Relaxed structures: HfOI2

Hydrostatic pressure was applied to HfOI2. The atoms and the lattice relaxed at each pressure.

HfOI2 (R3m), relaxed in HSE06+D3 (VASP):
{"group": "R3m", "cell": {"a": 3.682, "c": 24.514}, "sites": [["Hf", "3a", 0, 0, 0.0001], ["I", "3a", 0, 0, 0.5759], ["I", "3a", 0, 0, 0.7576], ["O", "3a", 0, 0, 0.3334]]}

HfOI2 (R3m), relaxed in r2SCAN+D3(BJ) (VASP):
{"group": "R3m", "cell": {"a": 3.696, "c": 24.117}, "sites": [["Hf", "3a", 0, 0, 0.9999], ["I", "3a", 0, 0, 0.2404], ["I", "3a", 0, 0, 0.4261], ["O", "3a", 0, 0, 0.6666]]}

HfOI2 (R3m), relaxed in LDA (GPAW):
{"group": "R3m", "cell": {"a": 3.653, "c": 23.497}, "sites": [["Hf", "3a", 0, 0, 0.9999], ["I", "3a", 0, 0, 0.2392], ["I", "3a", 0, 0, 0.4273], ["O", "3a", 0, 0, 0.6666]]}

HfOI2 (R3m), relaxed in vdW-DF-cx (SIESTA):
{"group": "R3m", "cell": {"a": 3.705, "c": 23.77}, "sites": [["Hf", "3a", 0, 0, 0.9999], ["I", "3a", 0, 0, 0.2392], ["I", "3a", 0, 0, 0.4273], ["O", "3a", 0, 0, 0.6666]]}

HfOI2 (R3m), at 0.5 GPa, relaxed in HSE06+D3 (VASP):
{"group": "R3m", "cell": {"a": 3.676, "c": 24.084}, "sites": [["Hf", "3a", 0, 0, 0.0001], ["I", "3a", 0, 0, 0.5744], ["I", "3a", 0, 0, 0.7591], ["O", "3a", 0, 0, 0.3334]]}

HfOI2 (R3m), at 0.5 GPa, relaxed in rev-vdW-DF2 (VASP):
{"group": "R3m", "cell": {"a": 3.697, "c": 23.75}, "sites": [["Hf", "3a", 0, 0, 0.0001], ["I", "3a", 0, 0, 0.5723], ["I", "3a", 0, 0, 0.7612], ["O", "3a", 0, 0, 0.3334]]}

HfOI2 (R3m), at 0.5 GPa, relaxed in r2SCAN+D3(BJ) (VASP):
{"group": "R3m", "cell": {"a": 3.69, "c": 23.865}, "sites": [["Hf", "3a", 0, 0, 0.0001], ["I", "3a", 0, 0, 0.5731], ["I", "3a", 0, 0, 0.7604], ["O", "3a", 0, 0, 0.3334]]}

HfOI2 (R3m), at 0.5 GPa, relaxed in LDA (GPAW):
{"group": "R3m", "cell": {"a": 3.648, "c": 23.253}, "sites": [["Hf", "3a", 0, 0, 0.9999], ["I", "3a", 0, 0, 0.2383], ["I", "3a", 0, 0, 0.4281], ["O", "3a", 0, 0, 0.6666]]}

HfOI2 (R3m), at 0.5 GPa, relaxed in vdW-DF-cx (SIESTA):
{"group": "R3m", "cell": {"a": 3.7, "c": 23.542}, "sites": [["Hf", "3a", 0, 0, 0.9999], ["I", "3a", 0, 0, 0.2384], ["I", "3a", 0, 0, 0.4281], ["O", "3a", 0, 0, 0.6666]]}

HfOI2 (R3m), at 1 GPa, relaxed in HSE06+D3 (VASP):
{"group": "R3m", "cell": {"a": 3.67, "c": 23.769}, "sites": [["Hf", "3a", 0, 0, 0.0001], ["I", "3a", 0, 0, 0.5733], ["I", "3a", 0, 0, 0.7602], ["O", "3a", 0, 0, 0.3334]]}

HfOI2 (R3m), at 1 GPa, relaxed in rev-vdW-DF2 (VASP):
{"group": "R3m", "cell": {"a": 3.691, "c": 23.53}, "sites": [["Hf", "3a", 0, 0, 0.0001], ["I", "3a", 0, 0, 0.5715], ["I", "3a", 0, 0, 0.762], ["O", "3a", 0, 0, 0.3334]]}

HfOI2 (R3m), at 1 GPa, relaxed in r2SCAN+D3(BJ) (VASP):
{"group": "R3m", "cell": {"a": 3.685, "c": 23.656}, "sites": [["Hf", "3a", 0, 0, 0.9999], ["I", "3a", 0, 0, 0.2389], ["I", "3a", 0, 0, 0.4276], ["O", "3a", 0, 0, 0.6666]]}

HfOI2 (R3m), at 1 GPa, relaxed in LDA (GPAW):
{"group": "R3m", "cell": {"a": 3.644, "c": 23.06}, "sites": [["Hf", "3a", 0, 0, 0.0001], ["I", "3a", 0, 0, 0.5712], ["I", "3a", 0, 0, 0.7624], ["O", "3a", 0, 0, 0.3334]]}

HfOI2 (R3m), at 1 GPa, relaxed in vdW-DF-cx (SIESTA):
{"group": "R3m", "cell": {"a": 3.694, "c": 23.361}, "sites": [["Hf", "3a", 0, 0, 0.0001], ["I", "3a", 0, 0, 0.5713], ["I", "3a", 0, 0, 0.7622], ["O", "3a", 0, 0, 0.3334]]}

HfOI2 (R3m), at 1.5 GPa, relaxed in HSE06+D3 (VASP):
{"group": "R3m", "cell": {"a": 3.665, "c": 23.531}, "sites": [["Hf", "3a", 0, 0, 0.9999], ["I", "3a", 0, 0, 0.2389], ["I", "3a", 0, 0, 0.4275], ["O", "3a", 0, 0, 0.6666]]}

HfOI2 (R3m), at 1.5 GPa, relaxed in rev-vdW-DF2 (VASP):
{"group": "R3m", "cell": {"a": 3.686, "c": 23.368}, "sites": [["Hf", "3a", 0, 0, 0.0001], ["I", "3a", 0, 0, 0.571], ["I", "3a", 0, 0, 0.7625], ["O", "3a", 0, 0, 0.3334]]}

HfOI2 (R3m), at 1.5 GPa, relaxed in r2SCAN+D3(BJ) (VASP):
{"group": "R3m", "cell": {"a": 3.679, "c": 23.482}, "sites": [["Hf", "3a", 0, 0, 0.9999], ["I", "3a", 0, 0, 0.2383], ["I", "3a", 0, 0, 0.4282], ["O", "3a", 0, 0, 0.6666]]}

HfOI2 (R3m), at 1.5 GPa, relaxed in LDA (GPAW):
{"group": "R3m", "cell": {"a": 3.639, "c": 22.898}, "sites": [["Hf", "3a", 0, 0, 0.9999], ["I", "3a", 0, 0, 0.2371], ["I", "3a", 0, 0, 0.4294], ["O", "3a", 0, 0, 0.6666]]}

HfOI2 (R3m), at 1.5 GPa, relaxed in vdW-DF-cx (SIESTA):
{"group": "R3m", "cell": {"a": 3.689, "c": 23.194}, "sites": [["Hf", "3a", 0, 0, 0.9999], ["I", "3a", 0, 0, 0.2372], ["I", "3a", 0, 0, 0.4293], ["O", "3a", 0, 0, 0.6666]]}
